Relaxed structures: BaAl2Se2Te2

A uniaxial stress strained BaAl2Se2Te2 along [100]. Positive strain is tensile. Indices refer to the conventional cell of the ordered crystal (Cccm). The atoms and the rest of the lattice relaxed, so that the only stress is the imposed one.

BaAl2Se2Te2 (Cccm), relaxed in r2SCAN+D4+SOC:
{"group": "Cccm", "cell": {"a": 6.5, "b": 11.802, "c": 11.825}, "sites": [["Al", "8l", 0.0164, 0.2538, 0.5], ["Ba", "4a", 0, 0, 0.25], ["Se", "8k", 0.25, 0.25, 0.3426], ["Te", "8l", 0.2476, 0.0825, 0]]}

BaAl2Se2Te2 (Cccm), -2% uniaxial strain along [100], relaxed in r2SCAN:
{"group": "Cccm", "cell": {"a": 6.389, "b": 11.988, "c": 11.968}, "sites": [["Al", "8l", 0.0153, 0.2533, 0.5], ["Ba", "4a", 0, 0, 0.25], ["Se", "8k", 0.25, 0.25, 0.3435], ["Te", "8l", 0.2475, 0.0832, 0]]}

BaAl2Se2Te2 (Cccm), -2% uniaxial strain along [100], relaxed in PBEsol:
{"group": "Cccm", "cell": {"a": 6.341, "b": 11.614, "c": 11.805}, "sites": [["Al", "8l", 0.015, 0.2531, 0.5], ["Ba", "4a", 0, 0, 0.25], ["Se", "8k", 0.25, 0.25, 0.3399], ["Te", "8l", 0.2484, 0.077, 0]]}

BaAl2Se2Te2 (Cccm), -2% uniaxial strain along [100], relaxed in r2SCAN+D4+SOC:
{"group": "Cccm", "cell": {"a": 6.371, "b": 11.894, "c": 11.87}, "sites": [["Al", "8l", 0.0154, 0.253, 0.5], ["Ba", "4a", 0, 0, 0.25], ["Se", "8k", 0.25, 0.25, 0.3421], ["Te", "8l", 0.2487, 0.0821, 0]]}

BaAl2Se2Te2 (Cccm), -1% uniaxial strain along [100], relaxed in r2SCAN:
{"group": "Cccm", "cell": {"a": 6.455, "b": 11.94, "c": 11.946}, "sites": [["Al", "8l", 0.0158, 0.2537, 0.5], ["Ba", "4a", 0, 0, 0.25], ["Se", "8k", 0.25, 0.25, 0.3437], ["Te", "8l", 0.2469, 0.0834, 0]]}

BaAl2Se2Te2 (Cccm), -1% uniaxial strain along [100], relaxed in PBEsol:
{"group": "Cccm", "cell": {"a": 6.406, "b": 11.567, "c": 11.783}, "sites": [["Al", "8l", 0.0155, 0.2535, 0.5], ["Ba", "4a", 0, 0, 0.25], ["Se", "8k", 0.25, 0.25, 0.3402], ["Te", "8l", 0.2478, 0.0772, 0]]}

BaAl2Se2Te2 (Cccm), -1% uniaxial strain along [100], relaxed in r2SCAN+D4+SOC:
{"group": "Cccm", "cell": {"a": 6.436, "b": 11.846, "c": 11.848}, "sites": [["Al", "8l", 0.0159, 0.2534, 0.5], ["Ba", "4a", 0, 0, 0.25], ["Se", "8k", 0.25, 0.25, 0.3423], ["Te", "8l", 0.2481, 0.0823, 0]]}

BaAl2Se2Te2 (Cccm), +1% uniaxial strain along [100], relaxed in r2SCAN:
{"group": "Cccm", "cell": {"a": 6.585, "b": 11.855, "c": 11.903}, "sites": [["Al", "8l", 0.0168, 0.2545, 0.5], ["Ba", "4a", 0, 0, 0.25], ["Se", "8k", 0.25, 0.25, 0.3443], ["Te", "8l", 0.2457, 0.084, 0]]}

BaAl2Se2Te2 (Cccm), +1% uniaxial strain along [100], relaxed in PBEsol:
{"group": "Cccm", "cell": {"a": 6.535, "b": 11.484, "c": 11.741}, "sites": [["Al", "8l", 0.0166, 0.2544, 0.5], ["Ba", "4a", 0, 0, 0.25], ["Se", "8k", 0.25, 0.25, 0.3407], ["Te", "8l", 0.2464, 0.0778, 0]]}

BaAl2Se2Te2 (Cccm), +1% uniaxial strain along [100], relaxed in r2SCAN+D4+SOC:
{"group": "Cccm", "cell": {"a": 6.566, "b": 11.761, "c": 11.804}, "sites": [["Al", "8l", 0.0169, 0.2542, 0.5], ["Ba", "4a", 0, 0, 0.25], ["Se", "8k", 0.25, 0.25, 0.3428], ["Te", "8l", 0.247, 0.0828, 0]]}

BaAl2Se2Te2 (Cccm), +2% uniaxial strain along [100], relaxed in r2SCAN:
{"group": "Cccm", "cell": {"a": 6.65, "b": 11.818, "c": 11.882}, "sites": [["Al", "8l", 0.0172, 0.2549, 0.5], ["Ba", "4a", 0, 0, 0.25], ["Se", "8k", 0.25, 0.25, 0.3445], ["Te", "8l", 0.2451, 0.0843, 0]]}

BaAl2Se2Te2 (Cccm), +2% uniaxial strain along [100], relaxed in PBEsol:
{"group": "Cccm", "cell": {"a": 6.6, "b": 11.447, "c": 11.72}, "sites": [["Al", "8l", 0.0171, 0.2549, 0.5], ["Ba", "4a", 0, 0, 0.25], ["Se", "8k", 0.25, 0.25, 0.341], ["Te", "8l", 0.2456, 0.0782, 0]]}

BaAl2Se2Te2 (Cccm), +2% uniaxial strain along [100], relaxed in r2SCAN+D4+SOC:
{"group": "Cccm", "cell": {"a": 6.631, "b": 11.724, "c": 11.782}, "sites": [["Al", "8l", 0.0173, 0.2546, 0.5], ["Ba", "4a", 0, 0, 0.25], ["Se", "8k", 0.25, 0.25, 0.3431], ["Te", "8l", 0.2464, 0.0831, 0]]}

BaAl2Se2Te2 (Cccm), +2% uniaxial strain along [100], other dimensions held, relaxed in r2SCAN:
{"group": "Cccm", "cell": {"a": 6.65, "b": 11.896, "c": 11.925}, "sites": [["Al", "8l", 0.0171, 0.2549, 0.5], ["Ba", "4a", 0, 0, 0.25], ["Se", "8k", 0.25, 0.25, 0.3451], ["Te", "8l", 0.2447, 0.0851, 0]]}

BaAl2Se2Te2 (Cccm), +2% uniaxial strain along [100], other dimensions held, relaxed in PBEsol:
{"group": "Cccm", "cell": {"a": 6.6, "b": 11.524, "c": 11.762}, "sites": [["Al", "8l", 0.0169, 0.255, 0.5], ["Ba", "4a", 0, 0, 0.25], ["Se", "8k", 0.25, 0.25, 0.3415], ["Te", "8l", 0.245, 0.079, 0]]}

BaAl2Se2Te2 (Cccm), +2% uniaxial strain along [100], other dimensions held, relaxed in r2SCAN+D4+SOC:
{"group": "Cccm", "cell": {"a": 6.631, "b": 11.802, "c": 11.825}, "sites": [["Al", "8l", 0.0172, 0.2547, 0.5], ["Ba", "4a", 0, 0, 0.25], ["Se", "8k", 0.25, 0.25, 0.3436], ["Te", "8l", 0.2459, 0.0839, 0]]}
